Relaxed structures from a DFT study of Hf(cyclo[CCHCHCHCH]) adsorbed on Si-terminated HfSi(210) (axes b < c < a)

They can include metastable forms and reference structures, such as a clean host or a free molecule. Learned potentials proposed many of the starting structures, and made any amorphous part.

A slab (C5H4Hf25Si24), relaxed in rev-vdW-DF2 with the first 20 atoms held:
58
Lattice="11.48 0 0 -4.7718 9.3161 0 0 0 25" pbc="T T F"
Si 0.788 1.233 6
Si 4.815 4.577 6
Si -1.598 5.891 6
Si 2.429 9.235 6
Hf 9.566 1.217 6.156
Hf 3.223 2.393 6.156
Hf 7.18 5.875 6.156
Hf 0.837 7.051 6.156
Hf 6.514 2.595 6.669
Hf 0.172 3.771 6.669
Hf 4.129 7.253 6.669
Hf -2.214 8.428 6.669
Si 4.923 0.411 6.825
Si 8.95 3.754 6.825
Si 2.537 5.069 6.825
Si 6.564 8.412 6.825
Si 2.329 3.303 8.543
Si 7.395 4.618 8.543
Si -0.057 7.961 8.543
Si 5.009 9.276 8.543
Hf -1.623 5.749 8.72
Hf 0.723 1.125 8.761
Hf 4.687 4.613 8.76
Hf 2.294 9.274 8.755
Hf 9.177 2.486 9.232
Hf 1.644 5.992 9.245
Hf 6.776 7.151 9.245
Hf 4.041 1.356 9.257
Si -2.313 8.45 9.304
Si 6.449 2.532 9.354
Si 0.079 3.765 9.414
Si 4.06 7.185 9.359
Si -2.558 6.7 11.018
Hf 2.256 3.332 11.199
Hf 7.366 4.528 11.209
Hf -0.194 7.976 11.217
Hf 4.977 9.192 11.193
Si 2.549 7.98 11.345
Si -0.151 2.089 11.367
Si 4.95 3.332 11.368
Hf 1.599 0.084 11.6
Hf 6.724 1.244 11.621
Hf 4.361 5.917 11.628
Hf -0.841 4.79 11.86
Si 9.032 2.496 12.015
Si 1.646 5.84 12.041
Si 3.981 1.185 12.108
Si 6.693 7.225 12.161
Hf -2.348 7.074 13.542
C -1.322 5.037 14.09
H 8.05 4.247 14.258
C 8.819 4.923 14.635
H 0.333 6.371 14.825
C -0.69 6.015 14.95
C -2.854 5.847 15.692
C -1.616 6.525 15.894
H 7.715 5.994 16.27
H -1.423 7.283 16.652

A slab (C5H4Hf25Si24), relaxed in rev-vdW-DF2 with the first 20 atoms held:
58
Lattice="11.48 0 0 -4.7718 9.3161 0 0 0 25" pbc="T T F"
Si 0.788 1.233 6
Si 4.815 4.577 6
Si -1.598 5.891 6
Si 2.429 9.235 6
Hf 9.566 1.217 6.156
Hf 3.223 2.393 6.156
Hf 7.18 5.875 6.156
Hf 0.837 7.051 6.156
Hf 6.514 2.595 6.669
Hf 0.172 3.771 6.669
Hf 4.129 7.253 6.669
Hf -2.214 8.428 6.669
Si 4.923 0.411 6.825
Si 8.95 3.754 6.825
Si 2.537 5.069 6.825
Si 6.564 8.412 6.825
Si 2.329 3.303 8.543
Si 7.395 4.618 8.543
Si -0.057 7.961 8.543
Si 5.009 9.276 8.543
Hf 4.693 4.586 8.739
Hf 2.307 9.294 8.707
Hf 0.733 1.11 8.767
Hf -1.645 5.763 8.757
Hf 4.028 1.346 9.243
Hf 1.64 5.977 9.226
Hf 6.809 7.137 9.228
Hf 9.178 2.482 9.253
Si -2.307 8.426 9.342
Si 6.461 2.526 9.384
Si 0.073 3.752 9.351
Si 4.1 7.145 9.376
Si 2.531 7.96 11.013
Hf 2.221 3.336 11.193
Hf 7.38 4.537 11.19
Hf -0.148 8.015 11.192
Hf 4.932 9.188 11.225
Si -2.522 6.743 11.322
Si -0.174 2.066 11.362
Si 4.941 3.354 11.376
Hf 1.595 0.089 11.624
Hf 6.726 1.187 11.645
Hf -0.836 4.717 11.621
Hf 4.329 5.969 11.86
Si 6.701 7.2 12.001
Si 3.983 1.216 12.065
Si 9.013 2.551 12.069
Si 1.548 5.838 12.076
Hf 2.284 7.998 13.552
C 4.223 6.755 14.013
H 5.27 8.763 13.967
C 4.519 8.112 14.425
H 2.778 5.324 14.986
C 3.247 6.307 14.986
C 3.722 8.484 15.542
C 2.94 7.352 15.899
H 8.496 0.134 16.044
H 2.232 7.302 16.726

A slab (C5H4Hf25Si24), relaxed in rev-vdW-DF2 with the first 20 atoms held:
58
Lattice="11.48 0 0 -4.7718 9.3161 0 0 0 25" pbc="T T F"
Si 0.788 1.233 6
Si 4.815 4.577 6
Si -1.598 5.891 6
Si 2.429 9.235 6
Hf 9.566 1.217 6.156
Hf 3.223 2.393 6.156
Hf 7.18 5.875 6.156
Hf 0.837 7.051 6.156
Hf 6.514 2.595 6.669
Hf 0.172 3.771 6.669
Hf 4.129 7.253 6.669
Hf -2.214 8.428 6.669
Si 4.923 0.411 6.825
Si 8.95 3.754 6.825
Si 2.537 5.069 6.825
Si 6.564 8.412 6.825
Si 2.329 3.303 8.543
Si 7.395 4.618 8.543
Si -0.057 7.961 8.543
Si 5.009 9.276 8.543
Hf 0.776 1.077 8.692
Hf 4.673 4.612 8.761
Hf -1.655 5.77 8.753
Hf 2.295 9.278 8.771
Hf 9.143 2.496 9.234
Hf 1.653 6.022 9.248
Hf 6.798 7.135 9.24
Hf 4.009 1.332 9.266
Si 0.072 3.792 9.307
Si 4.073 7.19 9.341
Si 6.425 2.521 9.372
Si -2.303 8.397 9.374
Si -0.182 2.03 10.924
Hf 7.387 4.521 11.202
Hf -0.131 7.976 11.183
Hf 5.015 9.168 11.22
Hf 2.175 3.317 11.281
Si 4.948 3.34 11.323
Si 2.583 8.007 11.343
Si -2.514 6.71 11.367
Hf -0.739 4.702 11.643
Hf 4.366 5.924 11.607
Hf 1.527 0.093 11.655
Hf 6.774 1.264 11.65
Si 4.061 1.123 12.08
Si 1.619 5.915 12.057
Si 6.665 7.167 12.058
Si 9.112 2.545 12.166
C 2.667 1.668 13.337
Hf 0.136 2.176 13.425
H 2.907 3.882 13.757
C 2.389 2.946 13.987
C 1.939 0.674 14.137
H -2.669 8.905 14.072
C 1.688 2.706 15.219
C 1.412 1.324 15.307
H 1.451 3.463 15.964
H 0.904 0.815 16.125
